Relaxed structures: Fm-3m Ac(100) on R-3m Ba3P2O8(0001)

5 cells of Ac(100) on 3 of Ba3P2O8(0001), with [001] along [1-210]; the film is strained by +2.4% and −1.5% in the plane and −1.0% along its normal. The learned potential PET-MAD placed the film on the substrate, for up to three pairs of terminations. DFT then relaxed up to 6 Å on each side of the interface, with the rest of the substrate held and the rest of the film rigid, and the same atoms of each slab alone.

The strained slab of Fm-3m Ac(100) alone (Ac25), relaxed in r2SCAN+rVV10:
25
Lattice="5.575 0 0 -2.7875 14.4844 0 0 0 24" pbc="T T F"
Ac 2.786 0.115 6.555
Ac -0.001 3.012 6.552
Ac 2.787 5.909 6.552
Ac -0.001 8.807 6.554
Ac 2.787 11.704 6.557
Ac -0.001 0.12 9.21
Ac 2.787 3.014 9.21
Ac -0.001 5.908 9.209
Ac 2.786 8.805 9.211
Ac -0.001 11.704 9.21
Ac 2.785 0.117 11.986
Ac -0.002 3.014 11.986
Ac 2.785 5.911 11.986
Ac -0.002 8.808 11.986
Ac 2.785 11.705 11.986
Ac -0.009 0.125 14.663
Ac 2.779 3.022 14.663
Ac -0.009 5.918 14.663
Ac 2.779 8.815 14.663
Ac -0.009 11.712 14.663
Ac 2.773 0.131 17.269
Ac -0.015 3.028 17.269
Ac 2.773 5.925 17.269
Ac -0.015 8.822 17.269
Ac 2.773 11.718 17.269
